Relaxed structures from a DFT study of these cases:
- B on Ru's site in Ru (P63/mmc)
- interstitial B in Ru (P63/mmc)

They can include metastable forms and reference structures, such as a clean host or a free molecule. Learned potentials proposed many of the starting structures, and made any amorphous part.

A periodic cell (1 B and 216 Ru atoms), relaxed in r2SCAN:
217
Lattice="12.1703 -7.0265 0 0 -14.0531 0 0 0 -17.0541" pbc="T T T"
Ru 8.112 -17.172 -15.987
Ru 10.82 -17.169 -15.987
Ru 4.062 -14.839 -15.987
Ru 6.768 -14.832 -15.986
Ru 9.461 -14.828 -15.986
Ru 2.73 -12.477 -15.975
Ru 5.414 -12.492 -15.987
Ru 8.111 -12.498 -15.986
Ru 10.815 -12.495 -15.987
Ru 6.758 -10.151 -15.987
Ru 9.459 -10.151 -15.987
Ru 1.35 -10.143 -15.987
Ru 4.059 -10.145 -15.987
Ru 0 -7.803 -15.987
Ru 2.709 -7.802 -15.986
Ru 5.402 -7.806 -15.986
Ru 8.109 -7.812 -15.987
Ru 1.355 -5.469 -15.987
Ru 4.059 -5.472 -15.986
Ru 6.757 -5.466 -15.987
Ru 9.44 -5.45 -15.975
Ru 0 -3.152 -15.975
Ru 2.711 -3.125 -15.987
Ru 5.412 -3.125 -15.987
Ru 0 -12.38 -15.924
Ru 10.722 -7.863 -15.924
Ru 1.449 -0.836 -15.924
Ru 5.414 -15.615 -13.854
Ru 8.115 -15.614 -13.855
Ru 10.816 -15.61 -13.854
Ru 6.761 -13.274 -13.855
Ru 9.464 -13.272 -13.855
Ru 5.408 -10.931 -13.855
Ru 8.111 -10.935 -13.854
Ru 1.355 -8.583 -13.854
Ru 4.055 -8.587 -13.855
Ru 6.756 -8.588 -13.854
Ru 0 -6.245 -13.855
Ru 2.706 -6.245 -13.855
Ru 5.409 -6.248 -13.855
Ru 4.06 -3.908 -13.854
Ru 6.762 -3.904 -13.855
Ru 9.462 -17.953 -13.848
Ru 1.363 -13.266 -13.835
Ru 4.062 -13.271 -13.848
Ru 0 -10.905 -13.816
Ru 2.708 -10.926 -13.848
Ru 10.817 -10.935 -13.848
Ru 9.444 -8.6 -13.816
Ru 8.108 -6.245 -13.848
Ru 10.807 -6.239 -13.835
Ru 1.354 -3.909 -13.848
Ru 0 -1.574 -13.835
Ru 2.726 -1.574 -13.816
Ru 8.112 -17.175 -11.722
Ru 10.814 -17.171 -11.717
Ru 4.063 -14.832 -11.717
Ru 6.763 -14.834 -11.722
Ru 9.465 -14.832 -11.722
Ru 0 -12.489 -11.718
Ru 2.708 -12.489 -11.719
Ru 5.411 -12.491 -11.722
Ru 8.113 -12.493 -11.722
Ru 10.818 -12.493 -11.722
Ru 6.76 -10.15 -11.723
Ru 9.464 -10.156 -11.717
Ru 1.357 -10.145 -11.717
Ru 4.058 -10.148 -11.722
Ru 0 -7.806 -11.723
Ru 2.705 -7.806 -11.722
Ru 5.407 -7.807 -11.722
Ru 8.107 -7.806 -11.717
Ru 10.815 -7.809 -11.718
Ru 1.353 -5.467 -11.722
Ru 4.058 -5.466 -11.722
Ru 6.76 -5.465 -11.722
Ru 9.462 -5.463 -11.719
Ru 0 -3.127 -11.719
Ru 2.707 -3.129 -11.717
Ru 5.41 -3.124 -11.723
Ru 1.355 -0.782 -11.718
Ru 9.464 -17.956 -9.591
Ru 5.411 -15.616 -9.592
Ru 8.114 -15.614 -9.592
Ru 10.818 -15.613 -9.592
Ru 1.352 -13.272 -9.592
Ru 4.058 -13.271 -9.591
Ru 6.762 -13.273 -9.592
Ru 9.465 -13.272 -9.592
Ru 0 -10.929 -9.591
Ru 2.706 -10.93 -9.591
Ru 5.41 -10.93 -9.592
Ru 8.112 -10.931 -9.592
Ru 10.818 -10.932 -9.591
Ru 1.352 -8.586 -9.592
Ru 4.057 -8.588 -9.592
Ru 6.76 -8.589 -9.592
Ru 9.465 -8.588 -9.591
Ru 0 -6.247 -9.592
Ru 2.705 -6.246 -9.592
Ru 5.409 -6.246 -9.592
Ru 8.112 -6.245 -9.591
Ru 10.818 -6.246 -9.592
Ru 1.352 -3.905 -9.591
Ru 4.059 -3.905 -9.592
Ru 6.761 -3.903 -9.592
Ru 0 -1.562 -9.592
Ru 2.705 -1.562 -9.591
Ru 8.112 -17.175 -7.463
Ru 10.818 -17.174 -7.463
Ru 4.058 -14.835 -7.463
Ru 6.762 -14.834 -7.462
Ru 9.465 -14.834 -7.462
Ru 0 -12.491 -7.462
Ru 2.705 -12.491 -7.463
Ru 5.411 -12.491 -7.463
Ru 8.114 -12.492 -7.462
Ru 10.818 -12.494 -7.463
Ru 1.352 -10.148 -7.463
Ru 4.059 -10.149 -7.463
Ru 6.761 -10.15 -7.462
Ru 9.464 -10.15 -7.463
Ru 0 -7.807 -7.462
Ru 2.705 -7.807 -7.462
Ru 5.409 -7.807 -7.462
Ru 8.112 -7.808 -7.463
Ru 10.818 -7.807 -7.462
Ru 1.352 -5.467 -7.463
Ru 4.057 -5.465 -7.462
Ru 6.76 -5.464 -7.463
Ru 9.465 -5.465 -7.463
Ru 0 -3.124 -7.463
Ru 2.706 -3.123 -7.463
Ru 5.41 -3.123 -7.462
Ru 1.352 -0.781 -7.462
Ru 9.464 -17.95 -5.337
Ru 5.411 -15.615 -5.332
Ru 8.113 -15.613 -5.332
Ru 10.818 -15.613 -5.332
Ru 1.355 -13.271 -5.336
Ru 4.063 -13.274 -5.337
Ru 6.763 -13.272 -5.332
Ru 9.465 -13.274 -5.332
Ru 0 -10.926 -5.335
Ru 2.707 -10.924 -5.337
Ru 5.41 -10.929 -5.331
Ru 8.112 -10.931 -5.332
Ru 10.814 -10.935 -5.337
Ru 1.353 -8.586 -5.332
Ru 4.058 -8.587 -5.332
Ru 6.76 -8.588 -5.332
Ru 9.462 -8.59 -5.335
Ru 0 -6.247 -5.331
Ru 2.705 -6.247 -5.332
Ru 5.407 -6.246 -5.332
Ru 8.107 -6.247 -5.337
Ru 10.815 -6.244 -5.336
Ru 1.357 -3.909 -5.337
Ru 4.058 -3.905 -5.332
Ru 6.76 -3.903 -5.331
Ru 0 -1.564 -5.336
Ru 2.708 -1.564 -5.335
Ru 8.111 -17.172 -3.2
Ru 10.817 -17.171 -3.206
Ru 4.062 -14.835 -3.206
Ru 6.761 -14.832 -3.199
Ru 9.464 -14.835 -3.199
Ru 0 -12.479 -3.219
Ru 2.726 -12.479 -3.238
Ru 5.414 -12.491 -3.2
Ru 8.115 -12.493 -3.199
Ru 10.816 -12.496 -3.2
Ru 9.462 -10.153 -3.206
Ru 1.354 -10.144 -3.206
Ru 4.06 -10.145 -3.2
Ru 6.762 -10.149 -3.199
Ru 0 -7.808 -3.199
Ru 2.706 -7.808 -3.199
Ru 5.409 -7.805 -3.199
Ru 8.108 -7.809 -3.206
Ru 10.807 -7.814 -3.219
Ru 1.355 -5.47 -3.2
Ru 4.055 -5.466 -3.199
Ru 6.756 -5.465 -3.2
Ru 9.444 -5.453 -3.238
Ru 0 -3.148 -3.238
Ru 2.708 -3.127 -3.206
Ru 5.408 -3.123 -3.199
Ru 1.363 -0.787 -3.219
Ru 9.459 -17.955 -1.067
Ru 5.414 -15.614 -1.067
Ru 8.111 -15.608 -1.068
Ru 10.815 -15.611 -1.067
Ru 4.062 -13.267 -1.067
Ru 6.768 -13.274 -1.068
Ru 9.461 -13.278 -1.068
Ru 1.449 -13.217 -1.13
Ru 0 -10.901 -1.079
Ru 2.711 -10.928 -1.067
Ru 5.412 -10.928 -1.067
Ru 8.112 -10.934 -1.067
Ru 10.82 -10.937 -1.067
Ru 1.355 -8.584 -1.067
Ru 4.059 -8.581 -1.068
Ru 6.757 -8.587 -1.067
Ru 9.44 -8.603 -1.079
Ru 2.709 -6.251 -1.068
Ru 0 -6.25 -1.067
Ru 5.402 -6.247 -1.068
Ru 8.109 -6.241 -1.067
Ru 10.722 -6.19 -1.13
Ru 1.35 -3.91 -1.067
Ru 4.059 -3.908 -1.067
Ru 6.758 -3.902 -1.067
Ru 0 -1.673 -1.13
Ru 2.73 -1.576 -1.079
B 0 0 0

A periodic cell (1 B and 215 Ru atoms), relaxed in r2SCAN:
216
Lattice="12.1703 -7.0265 0 0 -14.0531 0 0 0 -17.0541" pbc="T T T"
Ru 8.109 -17.175 -15.988
Ru 10.806 -17.191 -15.99
Ru 9.483 -14.859 -15.988
Ru 4.056 -14.832 -15.988
Ru 6.763 -14.833 -15.988
Ru 2.716 -12.478 -15.991
Ru 5.417 -12.488 -15.988
Ru 8.112 -12.495 -15.988
Ru 10.819 -12.493 -15.988
Ru 12.169 -10.153 -15.988
Ru 1.37 -10.146 -15.991
Ru 4.064 -10.145 -15.989
Ru 6.766 -10.147 -15.988
Ru 9.482 -10.125 -15.988
Ru 0.002 -7.809 -15.988
Ru 2.711 -7.802 -15.988
Ru 5.413 -7.805 -15.988
Ru 8.109 -7.81 -15.989
Ru 10.814 -7.808 -15.991
Ru 1.353 -5.464 -15.988
Ru 4.053 -5.465 -15.988
Ru 6.79 -5.463 -15.988
Ru 9.463 -5.468 -15.991
Ru 2.691 -3.096 -15.988
Ru 5.409 -3.122 -15.988
Ru 1.334 -0.784 -15.99
B 0.54 -12.18 -15.862
Ru 10.834 -20.29 -13.874
Ru 9.464 -17.961 -13.86
Ru 2.704 -15.61 -13.858
Ru 5.408 -15.614 -13.856
Ru 8.116 -15.616 -13.854
Ru 10.822 -15.617 -13.858
Ru 1.32 -13.252 -13.897
Ru 4.059 -13.271 -13.858
Ru 6.762 -13.273 -13.857
Ru 9.467 -13.277 -13.86
Ru 0.002 -10.968 -13.897
Ru 2.713 -10.925 -13.85
Ru 5.413 -10.93 -13.856
Ru 8.119 -10.93 -13.858
Ru 10.819 -10.931 -13.855
Ru 1.354 -8.587 -13.858
Ru 4.059 -8.584 -13.856
Ru 6.76 -8.589 -13.855
Ru 9.46 -8.588 -13.855
Ru 12.166 -8.587 -13.86
Ru 8.11 -6.251 -13.855
Ru 0 -6.247 -13.856
Ru 2.704 -6.245 -13.857
Ru 5.412 -6.241 -13.858
Ru 1.352 -3.901 -13.854
Ru 4.053 -3.9 -13.86
Ru 6.761 -3.903 -13.855
Ru 8.115 -17.178 -11.729
Ru 10.822 -17.178 -11.73
Ru 1.352 -14.829 -11.73
Ru 4.055 -14.833 -11.727
Ru 6.761 -14.834 -11.724
Ru 9.468 -14.836 -11.725
Ru 0 -12.492 -11.748
Ru 2.7 -12.494 -11.729
Ru 5.41 -12.492 -11.724
Ru 8.113 -12.492 -11.726
Ru 10.819 -12.493 -11.725
Ru 1.348 -10.152 -11.729
Ru 6.761 -10.15 -11.725
Ru 4.057 -10.149 -11.727
Ru 9.467 -10.15 -11.725
Ru 0 -7.809 -11.727
Ru 2.705 -7.806 -11.724
Ru 5.409 -7.807 -11.725
Ru 8.113 -7.807 -11.727
Ru 10.818 -7.802 -11.734
Ru 1.352 -5.465 -11.724
Ru 4.056 -5.465 -11.726
Ru 6.762 -5.464 -11.725
Ru 9.47 -5.468 -11.734
Ru -0.001 -3.12 -11.729
Ru 2.704 -3.12 -11.725
Ru 5.409 -3.122 -11.725
Ru 10.82 -20.298 -9.598
Ru 9.469 -17.959 -9.603
Ru 5.408 -15.614 -9.592
Ru 8.115 -15.616 -9.594
Ru 10.818 -15.616 -9.593
Ru 1.35 -13.272 -9.6
Ru 4.055 -13.27 -9.593
Ru 6.761 -13.273 -9.593
Ru 9.467 -13.273 -9.593
Ru -0.001 -10.933 -9.6
Ru 2.701 -10.932 -9.605
Ru 5.408 -10.93 -9.593
Ru 8.113 -10.93 -9.593
Ru 10.818 -10.929 -9.594
Ru 1.353 -8.59 -9.593
Ru 4.056 -8.589 -9.593
Ru 6.761 -8.588 -9.592
Ru 9.468 -8.588 -9.594
Ru 0 -6.247 -9.592
Ru 2.704 -6.245 -9.593
Ru 5.409 -6.247 -9.593
Ru 8.115 -6.244 -9.594
Ru 1.351 -3.902 -9.594
Ru 4.057 -3.903 -9.593
Ru 6.762 -3.904 -9.594
Ru -0.001 -1.558 -9.603
Ru 2.703 -1.561 -9.593
Ru 8.117 -17.179 -7.461
Ru 10.82 -17.178 -7.461
Ru 1.351 -14.831 -7.461
Ru 4.056 -14.833 -7.461
Ru 6.761 -14.835 -7.461
Ru 9.467 -14.835 -7.461
Ru 0.001 -12.491 -7.462
Ru 2.702 -12.491 -7.461
Ru 5.407 -12.492 -7.461
Ru 8.114 -12.492 -7.461
Ru 10.819 -12.492 -7.461
Ru 1.351 -10.152 -7.461
Ru 4.052 -10.152 -7.461
Ru 6.76 -10.149 -7.461
Ru 9.466 -10.148 -7.461
Ru 0 -7.808 -7.461
Ru 2.703 -7.808 -7.461
Ru 5.408 -7.808 -7.461
Ru 8.114 -7.807 -7.462
Ru 10.819 -7.806 -7.462
Ru 1.351 -5.464 -7.461
Ru 4.056 -5.465 -7.461
Ru 6.763 -5.466 -7.461
Ru 9.468 -5.465 -7.462
Ru 0 -3.118 -7.461
Ru 2.704 -3.121 -7.461
Ru 5.409 -3.122 -7.461
Ru 10.82 -20.298 -5.324
Ru 9.469 -17.959 -5.318
Ru 5.408 -15.614 -5.33
Ru 8.115 -15.616 -5.329
Ru 10.818 -15.617 -5.329
Ru 1.349 -13.272 -5.323
Ru 4.054 -13.27 -5.328
Ru 6.761 -13.274 -5.33
Ru 9.467 -13.273 -5.329
Ru -0.001 -10.933 -5.323
Ru 2.701 -10.932 -5.315
Ru 5.408 -10.931 -5.329
Ru 8.112 -10.93 -5.33
Ru 10.818 -10.929 -5.329
Ru 1.353 -8.591 -5.328
Ru 4.056 -8.589 -5.329
Ru 6.761 -8.588 -5.331
Ru 9.468 -8.588 -5.329
Ru 0 -6.247 -5.33
Ru 2.703 -6.245 -5.33
Ru 5.409 -6.247 -5.33
Ru 8.114 -6.244 -5.329
Ru 1.351 -3.902 -5.329
Ru 4.057 -3.903 -5.329
Ru 6.762 -3.904 -5.329
Ru 0 -1.558 -5.318
Ru 2.702 -1.561 -5.329
Ru 12.169 -19.519 -3.176
Ru 8.115 -17.178 -3.194
Ru 10.825 -17.18 -3.186
Ru 1.353 -14.826 -3.186
Ru 4.055 -14.834 -3.195
Ru 6.761 -14.834 -3.199
Ru 9.468 -14.836 -3.197
Ru 2.697 -12.496 -3.188
Ru 5.409 -12.492 -3.198
Ru 8.113 -12.493 -3.196
Ru 10.819 -12.493 -3.198
Ru 1.345 -10.153 -3.188
Ru 6.761 -10.15 -3.199
Ru 9.467 -10.15 -3.198
Ru 4.057 -10.15 -3.195
Ru 0 -7.809 -3.195
Ru 2.705 -7.807 -3.198
Ru 5.408 -7.807 -3.199
Ru 8.113 -7.808 -3.197
Ru 10.816 -7.803 -3.191
Ru 1.352 -5.465 -3.199
Ru 4.055 -5.465 -3.196
Ru 6.761 -5.464 -3.198
Ru 9.469 -5.469 -3.191
Ru -0.001 -3.121 -3.194
Ru 2.703 -3.12 -3.197
Ru 5.409 -3.122 -3.198
Ru 10.833 -20.29 -1.055
Ru 9.463 -17.961 -1.063
Ru 2.706 -15.612 -1.065
Ru 5.409 -15.614 -1.066
Ru 8.115 -15.616 -1.068
Ru 10.821 -15.615 -1.065
Ru 4.06 -13.272 -1.063
Ru 6.761 -13.273 -1.066
Ru 9.468 -13.278 -1.063
Ru 2.712 -10.926 -1.073
Ru 5.413 -10.93 -1.067
Ru 8.119 -10.93 -1.064
Ru 10.818 -10.931 -1.068
Ru 1.354 -8.586 -1.063
Ru 4.059 -8.585 -1.067
Ru 6.759 -8.589 -1.068
Ru 9.459 -8.59 -1.069
Ru 12.165 -8.588 -1.063
Ru 8.108 -6.251 -1.069
Ru 0 -6.247 -1.066
Ru 2.704 -6.246 -1.066
Ru 5.412 -6.241 -1.064
Ru 1.352 -3.901 -1.068
Ru 4.053 -3.899 -1.063
Ru 6.76 -3.903 -1.068
Ru 1.311 -13.249 -1.026
Ru -0.001 -10.977 -1.026
